Relaxed structures from a DFT study of the Frank partial of vacancy type in InP (F-43m)

They can include metastable forms and reference structures, such as a clean host or a free molecule. Learned potentials proposed many of the starting structures, and made any amorphous part.

A clean dipole's atoms and cell (154 In and 154 P atoms), relaxed in r2SCAN:
308
Lattice="22.0685 -22.1121 -2.003 21.0776 22.1121 2.0309 0 0 8.3535" pbc="T T T"
P 34.434 -7.695 -0.054
In 10.624 -3.783 -0.087
In 24.9 -14.926 0.036
P 24.944 -12.363 0.025
P 17.665 -12.076 0.041
In 27.368 -11.511 -0.005
In 20.12 -11.388 0.037
P 27.399 -8.945 0.003
P 20.133 -8.838 0.033
In 22.566 -8.093 0.021
In 29.742 -7.887 -0.03
In 8.117 -6.895 0.04
In 36.718 -6.436 -0.002
P 22.545 -5.547 0.028
P 29.762 -5.357 0.016
In 24.953 -4.766 0.014
P 8.155 -4.323 0.027
In 31.871 -3.853 -0.039
P 36.779 -3.821 -0.005
In 3.467 -3.071 0.032
In 39.235 -2.916 0.014
P 24.923 -2.228 0.033
In 27.292 -1.393 -0.01
P 39.383 -0.332 0.022
P 19.855 -19.054 0.073
In 22.334 -18.284 0.076
P 22.446 -15.72 0.052
In 17.63 -14.638 0.054
In 12.887 -10.804 0.065
P 12.888 -8.244 0.08
In 15.355 -7.632 0.075
P 15.356 -5.08 0.118
In 17.82 -4.471 0.076
P 17.834 -1.941 0.138
In 20.254 -1.191 0.084
P 3.684 -0.496 0.06
In 10.11 7.493 1.85
P 10.161 10.172 1.886
In 30.951 -11.15 1.959
P 31.053 -8.555 2.027
In 33.184 -6.991 2.021
P 33.268 -4.359 2.028
P 7.782 6.313 1.969
P 14.61 7.883 1.981
In 16.964 8.902 2.041
P 17.034 11.466 2.018
In 12.236 11.81 1.968
In 19.448 12.337 2.041
P 19.518 14.899 2.03
In 21.961 15.704 2.048
P 22.076 18.266 2.044
P 26.149 -15.776 2.11
P 18.771 -15.599 2.148
In 21.232 -14.857 2.141
In 28.602 -14.93 2.063
P 21.286 -12.294 2.131
P 28.632 -12.326 2.063
P 14.049 -11.774 2.138
In 23.726 -11.523 2.116
In 16.513 -11.148 2.135
P 23.739 -8.97 2.115
P 16.527 -8.6 2.132
In 26.157 -8.163 2.094
In 18.98 -7.938 2.129
P 9.267 -7.846 2.13
In 11.723 -7.204 2.132
P 26.108 -5.624 2.109
P 18.988 -5.4 2.137
In 21.406 -4.653 2.125
In 28.47 -4.727 2.114
P 11.695 -4.602 2.131
P 4.663 -3.979 2.117
In 7.146 -3.274 2.143
In 35.539 -2.96 2.081
P 28.444 -2.215 2.093
P 21.422 -2.114 2.137
In 23.816 -1.328 2.13
P 35.651 -0.293 2.102
In 5.06 0.305 2.118
In 40.678 0.488 2.104
P 31.172 0.723 2.15
P 23.946 1.203 2.124
In 26.355 1.982 2.11
P 5.265 2.89 2.092
In 7.772 3.676 2.119
P 33.685 3.681 2.118
In 36.159 4.233 2.11
P 26.461 4.501 2.109
In 28.93 5.087 2.142
In 14.454 5.332 2.147
In 21.717 5.513 2.123
P 36.248 6.808 2.089
P 28.99 7.627 2.099
P 21.793 8.057 2.07
In 31.471 8.188 2.085
In 24.216 8.809 2.082
P 31.485 10.744 2.079
P 24.25 11.355 2.063
In 26.704 12.024 2.075
P 26.736 14.583 2.063
P 23.581 -19.138 2.161
In 18.631 -18.182 2.161
In 14.171 -4.051 2.17
P 14.033 -1.463 2.222
In 16.59 -1.01 2.175
P 7.515 -0.681 2.165
P 16.642 1.499 2.23
In 19.105 2.214 2.166
P 19.302 4.744 2.156
P 12.726 3.499 2.473
In 33.607 1.196 2.824
In 30.761 -1.614 2.919
P 11.321 6.977 3.986
In 29.77 -7.931 4.134
P 34.427 -7.678 4.119
In 31.87 -3.865 4.138
P 18.224 8.146 4.126
In 13.379 8.565 4.069
In 20.631 8.952 4.146
P 13.489 11.139 4.056
P 20.661 11.501 4.131
In 15.811 12.276 4.098
In 23.094 12.273 4.146
P 23.159 14.83 4.137
P 15.882 14.857 4.09
In 18.304 15.752 4.111
P 18.393 18.321 4.104
In 20.858 19.138 4.125
P 21.028 21.707 4.124
P 19.862 -19.056 4.248
In 22.341 -18.288 4.25
P 22.456 -15.724 4.225
In 24.916 -14.936 4.207
In 17.628 -14.633 4.236
P 24.96 -12.37 4.194
P 17.662 -12.071 4.234
In 27.389 -11.519 4.159
In 20.116 -11.384 4.222
In 12.885 -10.809 4.21
P 27.41 -8.954 4.171
P 20.128 -8.834 4.227
P 12.887 -8.25 4.184
In 22.56 -8.089 4.208
In 15.358 -7.656 4.201
In 8.124 -6.899 4.223
In 36.719 -6.436 4.172
P 22.537 -5.544 4.223
P 29.775 -5.39 4.183
P 15.373 -5.11 4.178
In 24.945 -4.766 4.202
In 17.831 -4.482 4.211
P 8.176 -4.33 4.237
P 36.785 -3.823 4.169
In 3.466 -3.067 4.195
In 39.247 -2.934 4.193
P 24.91 -2.229 4.232
P 17.845 -1.955 4.191
In 27.275 -1.389 4.182
In 20.262 -1.201 4.202
P 3.674 -0.492 4.167
P 39.432 -0.354 4.206
In 1.254 0.409 4.164
In 37.004 0.503 4.199
P 27.472 1.115 4.214
P 20.369 1.331 4.199
In 29.951 1.636 4.246
In 22.784 2.097 4.199
P 9.029 2.85 4.248
P 37.245 3.151 4.193
In 4.002 3.762 4.169
P 30.098 4.166 4.222
P 22.891 4.633 4.201
In 32.597 4.716 4.2
In 25.309 5.383 4.195
In 18.129 5.615 4.242
P 32.616 7.26 4.183
In 35.107 7.779 4.178
P 25.377 7.918 4.173
In 27.838 8.554 4.184
P 27.868 11.103 4.166
In 30.341 11.7 4.168
In 25.616 15.559 4.15
In 10.641 -3.761 4.343
P 15.73 4.817 4.299
In 8.675 0.205 4.365
In 15.506 2.322 4.41
In 13.115 -0.517 4.507
In 11.358 4.271 4.47
P 10.724 -1.278 5.197
P 13.115 1.929 5.361
In 33.623 1.186 5.638
In 9.965 7.789 5.96
P 10.076 10.362 6.107
In 12.244 11.838 6.13
In 30.922 -11.118 6.229
P 31.041 -8.533 6.244
In 33.186 -6.997 6.211
P 33.269 -4.366 6.207
P 7.761 6.375 6.178
P 14.723 8.049 6.152
P 21.788 8.074 6.246
In 17.073 8.983 6.217
P 24.251 11.362 6.238
P 17.063 11.526 6.193
In 19.475 12.369 6.216
P 26.74 14.587 6.242
P 19.527 14.924 6.205
In 21.97 15.715 6.222
P 22.076 18.275 6.214
P 23.577 -19.138 6.346
In 18.641 -18.178 6.335
P 26.138 -15.772 6.306
P 18.779 -15.599 6.321
In 21.239 -14.859 6.313
In 28.581 -14.909 6.261
P 21.296 -12.297 6.303
P 28.615 -12.31 6.261
P 14.031 -11.75 6.316
In 23.736 -11.527 6.283
In 16.496 -11.119 6.317
P 23.749 -8.975 6.287
P 16.495 -8.558 6.318
In 26.167 -8.169 6.264
P 9.258 -7.875 6.311
In 18.957 -7.916 6.31
In 11.751 -7.396 6.307
P 26.122 -5.629 6.28
P 18.95 -5.371 6.323
P 11.822 -4.871 6.305
In 28.482 -4.731 6.275
In 21.378 -4.636 6.308
In 14.279 -4.268 6.312
P 4.609 -4.003 6.29
In 7.066 -3.279 6.297
In 35.54 -2.972 6.255
P 28.467 -2.216 6.257
P 21.359 -2.093 6.322
P 14.412 -1.764 6.314
In 23.769 -1.322 6.313
In 16.828 -1.076 6.338
P 7.188 -0.675 6.285
P 35.666 -0.305 6.3
In 4.863 0.355 6.289
In 40.702 0.483 6.301
P 31.185 0.742 6.339
P 23.9 1.211 6.313
P 16.922 1.426 6.331
In 26.321 1.979 6.305
In 19.294 2.225 6.318
P 5.236 2.921 6.277
In 7.751 3.73 6.289
P 33.689 3.689 6.285
In 36.162 4.238 6.274
P 26.451 4.498 6.29
P 19.347 4.753 6.3
In 28.923 5.08 6.295
In 21.747 5.534 6.286
P 36.248 6.812 6.27
P 28.988 7.621 6.274
In 31.469 8.185 6.279
In 24.215 8.817 6.255
P 31.482 10.741 6.261
In 26.705 12.029 6.251
In 14.581 5.558 6.429
P 12.049 5.129 6.993
In 30.788 -1.607 7.074
P 10.71 -1.293 7.458
P 13.277 1.687 7.575
P 11.399 7.048 7.927
In 13.458 8.657 8.219
P 13.497 11.201 8.232
In 13.146 -0.75 8.255
In 8.593 0.103 8.282
P 25.367 7.914 8.347
P 18.224 8.144 8.322
In 20.629 8.952 8.338
P 27.851 11.085 8.341
P 20.657 11.499 8.31
In 30.318 11.681 8.346
In 15.831 12.298 8.281
In 23.09 12.265 8.327
P 23.145 14.82 8.314
P 15.888 14.875 8.269
In 25.599 15.54 8.327
In 18.313 15.762 8.294
P 18.404 18.33 8.292
In 20.873 19.146 8.305
P 21.068 21.715 8.308
In 1.264 0.409 8.383
In 36.947 0.577 8.379
P 27.508 1.111 8.376
In 29.992 1.672 8.416
In 22.762 2.1 8.416
In 15.663 2.267 8.358
P 8.963 2.689 8.382
P 37.247 3.188 8.368
In 3.994 3.765 8.362
P 30.076 4.19 8.399
P 22.874 4.635 8.386
In 32.579 4.646 8.377
P 15.835 4.762 8.447
In 25.298 5.381 8.378
In 18.201 5.61 8.394
P 32.621 7.214 8.36
In 35.099 7.792 8.356
In 27.828 8.536 8.359
P 20.343 1.342 8.454
In 11.506 3.267 8.653

A clean dipole's atoms and cell (156 In and 156 P atoms), relaxed in r2SCAN:
312
Lattice="23.1034 -22.0502 -1.8636 20.5941 22.0502 2.0949 0 0 8.3535" pbc="T T T"
P 26.237 -2.124 0.032
P 24.04 -5.527 0.134
P 31.393 -4.859 0.14
In 26.426 -4.637 0.128
In 4.588 -3.012 0.131
In 21.618 -1.266 0.095
In 14.983 -1.233 0.093
In 2.112 0.428 0.113
P 24.061 -15.65 0.241
P 16.66 -15.554 0.241
In 19.133 -14.82 0.241
In 26.493 -14.758 0.23
P 19.178 -12.256 0.218
P 26.535 -12.184 0.207
In 21.624 -11.463 0.211
In 28.92 -11.17 0.201
In 14.329 -10.981 0.236
P 21.646 -8.913 0.186
P 28.978 -8.596 0.179
In 24.063 -8.066 0.174
In 16.807 -7.933 0.219
In 31.31 -7.434 0.192
In 9.427 -6.859 0.157
P 16.833 -5.411 0.226
In 19.26 -4.65 0.163
P 9.433 -4.237 0.174
P 19.255 -2.121 0.152
P 4.531 -0.425 0.16
P 21.565 -19.061 0.281
In 24.023 -18.218 0.272
P 14.298 -8.416 0.264
P 36.079 -7.638 0.272
In 11.981 -4.112 0.307
P 38.464 -3.959 0.318
In 33.646 -3.49 0.326
P 40.909 -0.444 0.344
In 38.488 0.415 0.384
P 33.81 -0.854 0.52
P 11.528 -0.481 1.182
In 31.641 0.008 1.632
In 13.162 1.5 1.767
P 18.052 1.262 2.045
P 24.926 1.255 2.047
In 27.258 2.132 1.992
P 13.011 4.049 2.041
In 29.889 5.12 2.049
P 22.782 -2.161 2.149
P 29.863 -1.773 2.074
In 25.119 -1.264 2.12
P 8.281 -0.387 2.098
In 20.389 2.149 2.072
P 5.856 3.048 2.122
In 8.236 4.088 2.066
P 27.401 4.63 2.077
P 20.271 4.681 2.093
In 15.343 5.198 2.08
In 22.658 5.534 2.092
P 8.265 6.715 2.066
P 15.364 7.759 2.092
In 10.516 8.034 2.067
P 22.642 8.07 2.117
In 17.741 8.776 2.108
In 25.07 8.851 2.129
P 10.61 10.611 2.073
P 17.777 11.337 2.128
In 12.91 11.825 2.108
In 20.193 12.248 2.144
P 10.607 -7.891 2.249
P 20.444 -5.526 2.242
P 27.709 -5.327 2.224
In 22.845 -4.695 2.222
In 30.067 -4.278 2.213
P 5.859 -3.882 2.215
In 8.337 -3.032 2.228
In 18.089 -1.252 2.235
P 0.862 -0.423 2.194
In 5.846 0.426 2.221
P 29.94 7.646 2.152
P 25.081 11.389 2.162
In 27.557 12.03 2.195
P 27.543 14.594 2.214
P 20.235 14.808 2.167
In 15.329 15.503 2.151
In 22.678 15.654 2.185
P 22.72 18.216 2.198
In 17.782 19.023 2.185
P 20.365 -15.66 2.335
P 27.737 -15.574 2.319
In 22.817 -14.834 2.328
In 15.519 -14.541 2.326
P 22.858 -12.273 2.303
P 15.513 -11.971 2.309
P 30.169 -11.951 2.287
In 17.996 -11.361 2.306
In 25.284 -11.394 2.293
In 32.466 -10.731 2.299
P 18.011 -8.823 2.29
P 25.311 -8.837 2.268
P 32.556 -8.152 2.287
In 20.448 -8.062 2.273
In 27.703 -7.875 2.263
In 15.641 -4.523 2.295
P 34.7 3.063 2.337
In 32.479 7.956 2.291
P 32.428 10.551 2.274
P 25.277 -19.044 2.359
In 20.312 -18.226 2.366
In 13.112 -7.428 2.359
In 34.829 -6.882 2.364
P 34.883 -4.273 2.41
In 37.222 -3.125 2.409
P 15.684 -2.027 2.366
In 42.134 0.413 2.43
In 37.179 3.887 2.365
P 13.102 -4.847 2.484
P 37.3 -0.504 2.489
In 34.88 0.331 2.581
In 30.822 1.774 3.771
P 14.532 1.211 3.929
P 28.361 1.317 4.077
In 16.88 2.07 4.111
In 23.842 2.149 4.14
P 31.08 4.228 4.138
In 11.7 4.701 4.118
P 11.774 7.296 4.137
P 19.329 -2.143 4.241
P 26.224 -2.121 4.224
In 21.671 -1.265 4.223
In 28.538 -1.181 4.16
P 21.504 1.265 4.158
P 9.466 3.299 4.169
In 4.619 3.888 4.214
P 16.679 4.58 4.164
P 23.836 4.679 4.177
In 19.053 5.501 4.175
In 26.24 5.477 4.17
In 7.015 7.503 4.158
P 19.017 8.037 4.193
P 26.263 7.997 4.216
In 14.088 8.49 4.17
In 28.752 8.554 4.24
In 21.428 8.905 4.205
P 14.159 11.066 4.193
P 21.443 11.451 4.231
In 16.526 12.122 4.213
In 23.883 12.267 4.249
P 16.573 14.696 4.238
In 9.447 -6.857 4.327
P 24.037 -5.524 4.32
P 16.845 -5.433 4.345
P 31.393 -4.857 4.315
In 19.267 -4.668 4.328
In 26.423 -4.634 4.308
P 9.405 -4.216 4.33
In 4.597 -3.007 4.294
P 4.538 -0.421 4.286
In 2.117 0.427 4.269
In 9.242 0.61 4.262
P 28.745 11.1 4.285
P 23.923 14.823 4.272
In 18.989 15.624 4.253
In 26.393 15.584 4.3
P 19.025 18.191 4.274
In 21.471 19.054 4.283
In 24.024 -18.221 4.446
P 24.062 -15.653 4.416
P 16.658 -15.549 4.424
In 19.131 -14.816 4.421
In 26.494 -14.758 4.405
P 19.176 -12.251 4.403
P 26.534 -12.185 4.381
In 21.622 -11.458 4.391
In 28.92 -11.174 4.373
In 14.333 -11.011 4.39
P 21.641 -8.908 4.369
P 28.979 -8.599 4.352
P 14.32 -8.456 4.393
In 24.059 -8.065 4.356
In 16.824 -7.949 4.373
P 36.081 -7.647 4.449
In 31.308 -7.43 4.368
In 33.632 4.27 4.389
P 33.64 6.902 4.394
In 31.256 11.564 4.354
P 21.567 -19.063 4.455
P 38.464 -3.962 4.496
In 33.645 -3.487 4.502
P 40.906 -0.446 4.526
P 38.435 3.013 4.464
In 11.894 -3.921 4.649
In 14.592 -1.18 4.559
In 38.487 0.417 4.564
P 33.813 -0.852 4.695
P 12.236 -1.481 5.835
In 31.646 0.013 5.804
P 11.294 0.455 5.804
In 13.376 1.88 6.036
P 29.874 -1.773 6.248
P 18.051 1.268 6.21
P 24.923 1.252 6.23
In 27.257 2.127 6.173
In 20.384 2.165 6.233
P 13.058 4.334 6.233
In 29.887 5.115 6.226
In 10.534 8.003 6.238
P 10.617 10.588 6.247
P 22.728 -2.15 6.348
In 25.08 -1.268 6.308
In 18.313 -1.232 6.341
P 5.853 3.043 6.308
In 8.232 4.114 6.267
P 27.399 4.625 6.255
P 20.267 4.693 6.266
In 15.427 5.313 6.252
In 22.658 5.54 6.266
P 8.258 6.728 6.256
P 29.938 7.641 6.329
P 15.389 7.846 6.264
P 22.642 8.075 6.293
In 17.77 8.813 6.282
In 25.071 8.857 6.304
P 17.788 11.365 6.303
P 25.085 11.395 6.338
In 12.912 11.812 6.286
In 20.204 12.262 6.319
P 20.239 14.818 6.341
In 15.33 15.498 6.329
P 25.315 -8.841 6.443
P 10.603 -7.898 6.43
In 27.707 -7.878 6.438
P 20.43 -5.517 6.428
P 27.713 -5.33 6.399
In 22.834 -4.684 6.402
In 30.069 -4.279 6.39
P 5.812 -3.916 6.396
In 8.286 -3.138 6.426
P 16.005 -2.144 6.377
P 8.095 -0.499 6.377
P 0.883 -0.418 6.369
In 5.723 0.424 6.407
In 27.562 12.04 6.369
P 27.555 14.607 6.391
In 22.681 15.66 6.357
P 22.727 18.221 6.37
In 17.781 19.021 6.364
P 25.271 -19.043 6.539
In 20.314 -18.229 6.541
P 20.368 -15.663 6.51
P 27.734 -15.572 6.496
In 22.819 -14.837 6.502
In 15.517 -14.526 6.507
In 30.111 -14.534 6.479
P 22.861 -12.276 6.478
P 15.504 -11.95 6.496
P 30.165 -11.942 6.466
In 25.287 -11.397 6.469
In 17.988 -11.345 6.487
In 32.467 -10.733 6.467
P 17.996 -8.803 6.479
P 32.555 -8.154 6.459
In 20.438 -8.055 6.457
In 13.135 -7.554 6.485
In 34.827 -6.882 6.537
In 15.704 -4.615 6.456
P 34.7 3.063 6.514
In 37.178 3.891 6.544
In 32.476 7.951 6.468
P 32.426 10.546 6.453
P 13.188 -5.023 6.566
P 34.882 -4.273 6.585
In 37.22 -3.126 6.585
In 42.148 0.411 6.604
P 37.297 -0.505 6.666
In 34.877 0.332 6.76
In 30.831 1.774 7.949
P 12.545 -1.724 8.083
In 9.672 0.617 8.133
P 14.659 1.22 8.125
In 28.547 -1.179 8.327
P 21.482 1.265 8.331
P 28.369 1.319 8.254
In 16.952 2.143 8.303
In 23.825 2.143 8.316
P 9.529 3.289 8.327
P 31.083 4.23 8.316
P 16.7 4.635 8.349
In 11.707 4.744 8.341
In 26.233 5.473 8.346
P 11.777 7.323 8.342
In 4.609 3.89 8.39
P 23.828 4.674 8.352
In 19.077 5.527 8.362
P 26.257 7.992 8.391
P 19.024 8.056 8.373
In 14.098 8.494 8.363
In 28.747 8.548 8.416
In 21.434 8.911 8.384
P 14.163 11.069 8.378
P 21.442 11.454 8.408
In 16.529 12.123 8.394
In 23.881 12.26 8.427
P 16.576 14.698 8.418
P 23.907 14.812 8.448
In 18.993 15.626 8.431
P 28.734 11.093 8.46
In 31.242 11.558 8.53
In 26.373 15.558 8.478
P 19.031 18.193 8.451
In 21.479 19.058 8.458
P 38.437 3.011 8.639
In 33.635 4.273 8.567
P 33.642 6.905 8.571

A clean dipole's atoms and cell (154 In and 154 P atoms), relaxed in r2SCAN:
308
Lattice="22.0088 -22.1353 -2.0026 21.1178 22.1353 2.0347 0 0 8.3535" pbc="T T T"
P 34.395 -7.659 -0.07
In 10.61 -3.794 -0.091
P 22.419 -15.739 0.045
In 24.88 -14.95 0.027
In 17.597 -14.656 0.048
P 24.927 -12.384 0.011
P 17.639 -12.093 0.031
In 27.357 -11.539 -0.024
In 20.094 -11.403 0.026
P 27.383 -8.969 -0.013
P 20.109 -8.851 0.019
In 22.543 -8.107 0.008
In 29.729 -7.914 -0.048
In 8.1 -6.925 0.035
In 36.685 -6.414 -0.008
P 22.522 -5.557 0.013
P 29.746 -5.377 0.004
In 24.932 -4.778 0.002
P 8.145 -4.358 0.026
In 31.842 -3.85 -0.036
P 36.752 -3.803 -0.009
In 3.456 -3.081 0.03
In 39.211 -2.905 0.012
P 24.898 -2.237 0.022
In 27.265 -1.394 -0.022
P 39.364 -0.323 0.021
P 19.803 -19.071 0.068
In 22.283 -18.304 0.071
In 12.86 -10.83 0.06
P 12.867 -8.27 0.075
In 15.333 -7.658 0.056
P 15.341 -5.105 0.086
In 17.801 -4.485 0.055
P 17.812 -1.951 0.11
In 20.233 -1.199 0.068
P 3.671 -0.508 0.063
In 11.621 3.136 0.873
In 10.085 7.574 1.798
P 10.178 10.256 1.855
In 12.247 11.876 1.942
In 30.926 -11.161 1.954
P 31.029 -8.563 2.026
In 33.152 -6.983 2.018
P 33.245 -4.351 2.026
P 7.819 6.296 1.979
P 14.717 8.024 1.99
P 17.081 11.539 2.018
In 19.495 12.381 2.042
P 19.553 14.938 2.029
In 21.996 15.728 2.048
P 22.106 18.288 2.045
P 26.117 -15.804 2.108
P 18.741 -15.616 2.141
In 28.573 -14.96 2.059
In 21.205 -14.876 2.134
P 28.611 -12.351 2.053
P 21.262 -12.31 2.119
P 14.022 -11.795 2.132
In 23.706 -11.544 2.102
In 16.487 -11.167 2.125
P 23.717 -8.987 2.1
P 16.505 -8.618 2.117
In 26.137 -8.183 2.077
In 18.957 -7.95 2.115
P 9.245 -7.876 2.127
In 11.7 -7.23 2.126
P 26.088 -5.64 2.094
P 18.967 -5.409 2.119
In 21.386 -4.662 2.111
In 28.448 -4.735 2.096
P 11.675 -4.628 2.124
In 14.15 -4.08 2.127
P 4.642 -4.006 2.113
In 7.123 -3.31 2.134
In 35.514 -2.947 2.078
P 28.416 -2.22 2.078
P 21.399 -2.119 2.123
P 14.015 -1.489 2.135
In 23.795 -1.334 2.12
In 16.567 -1.026 2.148
P 35.633 -0.281 2.101
In 5.054 0.294 2.118
In 40.659 0.494 2.105
P 31.152 0.73 2.144
P 23.929 1.199 2.122
In 26.339 1.98 2.107
In 19.097 2.22 2.146
P 5.288 2.88 2.107
In 7.825 3.633 2.102
P 33.674 3.686 2.118
In 36.15 4.239 2.11
P 26.438 4.5 2.117
In 28.912 5.085 2.145
In 21.692 5.518 2.133
P 36.253 6.813 2.088
P 28.993 7.624 2.101
P 21.798 8.061 2.08
In 31.475 8.185 2.085
In 24.223 8.812 2.087
In 17.06 8.99 2.055
P 31.498 10.74 2.078
P 24.265 11.358 2.065
In 26.72 12.025 2.076
P 26.757 14.582 2.063
P 23.522 -19.163 2.157
In 18.585 -18.198 2.157
P 7.488 -0.729 2.152
P 16.632 1.489 2.166
P 19.269 4.751 2.178
In 14.424 5.522 2.314
In 33.588 1.201 2.822
In 30.733 -1.61 2.895
P 11.903 5.19 2.891
P 11.458 7.205 3.885
P 13.529 11.293 4.046
In 27.365 -11.545 4.147
In 29.734 -7.924 4.117
P 34.393 -7.66 4.118
P 15.351 -5.123 4.148
In 31.839 -3.85 4.128
In 13.503 8.766 4.059
P 20.681 11.513 4.135
In 23.114 12.281 4.149
In 15.868 12.356 4.099
P 23.18 14.837 4.138
P 15.918 14.925 4.088
In 18.344 15.795 4.112
P 18.428 18.359 4.104
In 20.894 19.165 4.126
P 21.065 21.733 4.125
P 19.814 -19.073 4.245
In 22.297 -18.309 4.249
P 22.425 -15.743 4.22
In 24.89 -14.961 4.204
In 17.596 -14.652 4.229
P 24.934 -12.392 4.184
P 17.637 -12.089 4.223
In 20.092 -11.401 4.211
In 12.858 -10.831 4.204
P 27.385 -8.973 4.158
P 20.107 -8.849 4.211
P 12.866 -8.272 4.177
In 22.541 -8.104 4.194
In 15.336 -7.672 4.183
In 8.101 -6.93 4.219
In 36.685 -6.417 4.172
P 22.518 -5.556 4.207
P 29.749 -5.384 4.17
In 24.928 -4.779 4.189
In 17.807 -4.49 4.191
P 8.146 -4.364 4.235
P 36.756 -3.806 4.168
In 3.454 -3.082 4.191
In 39.221 -2.923 4.193
P 24.889 -2.239 4.221
P 17.825 -1.956 4.167
In 27.254 -1.396 4.172
In 20.243 -1.202 4.188
P 3.663 -0.509 4.163
P 39.412 -0.344 4.207
In 1.252 0.408 4.162
In 36.987 0.515 4.198
P 27.454 1.109 4.21
P 20.347 1.334 4.189
In 29.934 1.635 4.243
In 22.765 2.099 4.194
P 37.236 3.16 4.193
In 4.005 3.753 4.164
P 30.084 4.165 4.223
P 22.852 4.637 4.22
In 32.585 4.718 4.201
In 25.28 5.382 4.203
P 32.62 7.261 4.183
In 35.111 7.781 4.177
P 25.381 7.916 4.175
P 18.242 8.161 4.151
In 27.843 8.551 4.185
In 20.648 8.963 4.16
P 27.88 11.1 4.166
In 30.355 11.695 4.168
In 25.637 15.558 4.15
In 10.611 -3.809 4.342
P 8.997 2.712 4.29
In 18.107 5.627 4.269
In 13.061 -0.655 4.42
In 8.602 0.118 4.368
In 15.602 2.313 4.365
P 15.702 4.813 4.38
In 11.417 3.681 4.88
P 10.679 -1.326 5.186
P 13.208 1.792 5.253
In 33.603 1.192 5.637
In 10.034 7.669 5.979
P 10.145 10.298 6.063
In 12.255 11.875 6.135
P 28.603 -12.343 6.239
In 30.905 -11.128 6.164
P 31.019 -8.538 6.21
In 33.144 -6.967 6.196
P 33.235 -4.338 6.2
P 28.443 -2.222 6.25
P 7.8 6.32 6.155
P 14.737 8.052 6.154
In 17.08 9 6.24
P 24.267 11.362 6.24
P 17.085 11.548 6.194
In 19.499 12.386 6.22
P 26.757 14.583 6.242
P 19.552 14.943 6.205
In 21.996 15.73 6.222
P 22.103 18.29 6.214
P 23.53 -19.161 6.348
In 18.593 -18.194 6.33
P 26.122 -15.803 6.299
P 18.746 -15.615 6.315
In 28.578 -14.952 6.25
In 21.208 -14.876 6.307
P 21.27 -12.313 6.293
P 14.004 -11.771 6.309
In 23.713 -11.546 6.273
In 16.47 -11.14 6.305
P 23.727 -8.991 6.274
P 16.474 -8.578 6.299
In 26.147 -8.185 6.252
P 9.238 -7.904 6.305
In 18.935 -7.931 6.294
In 11.73 -7.422 6.303
P 26.101 -5.643 6.269
P 18.93 -5.383 6.3
P 11.804 -4.899 6.305
In 28.461 -4.738 6.268
In 21.358 -4.647 6.29
In 14.258 -4.29 6.285
P 4.585 -4.03 6.289
In 7.043 -3.32 6.305
In 35.512 -2.952 6.252
P 21.337 -2.1 6.306
P 14.393 -1.782 6.269
In 23.748 -1.329 6.301
In 16.804 -1.08 6.312
P 7.157 -0.728 6.315
P 35.648 -0.29 6.3
In 4.848 0.332 6.288
In 40.684 0.491 6.301
P 31.165 0.741 6.336
P 23.881 1.207 6.305
P 16.919 1.43 6.335
In 26.303 1.977 6.299
In 19.291 2.239 6.311
P 5.216 2.897 6.272
In 7.736 3.656 6.332
P 33.677 3.693 6.285
In 36.152 4.243 6.273
P 26.432 4.497 6.292
In 28.908 5.08 6.295
In 21.702 5.537 6.31
P 36.254 6.816 6.269
P 28.991 7.62 6.275
P 21.803 8.075 6.254
In 31.473 8.183 6.28
In 24.228 8.818 6.259
P 31.496 10.738 6.26
In 26.721 12.027 6.251
P 19.285 4.77 6.354
In 14.469 5.561 6.487
In 30.759 -1.605 7.079
P 12.034 4.999 7.233
P 10.685 -1.309 7.448
P 13.217 1.74 7.506
P 11.436 7.034 7.97
In 13.119 -0.709 8.175
In 13.489 8.686 8.228
P 13.524 11.234 8.226
In 8.564 0.128 8.287
In 15.595 2.29 8.317
P 18.245 8.151 8.332
In 20.649 8.957 8.342
P 27.864 11.082 8.342
P 20.677 11.507 8.312
In 30.332 11.677 8.345
In 15.856 12.336 8.277
In 23.11 12.271 8.327
P 23.166 14.825 8.314
P 15.916 14.911 8.266
In 25.619 15.54 8.328
In 18.342 15.792 8.292
P 18.436 18.359 8.29
In 20.906 19.171 8.305
P 21.106 21.739 8.309
In 1.261 0.41 8.382
In 36.93 0.589 8.379
P 27.488 1.11 8.371
P 20.333 1.337 8.442
In 29.973 1.676 8.411
In 22.753 2.098 8.412
P 9.001 2.676 8.382
P 37.237 3.197 8.368
In 4.016 3.752 8.373
P 30.06 4.193 8.4
P 22.852 4.635 8.397
In 32.566 4.647 8.378
In 25.28 5.38 8.382
P 32.625 7.214 8.36
In 35.104 7.793 8.355
P 25.371 7.912 8.352
In 27.833 8.534 8.362
In 18.098 5.616 8.453
P 15.697 4.792 8.561
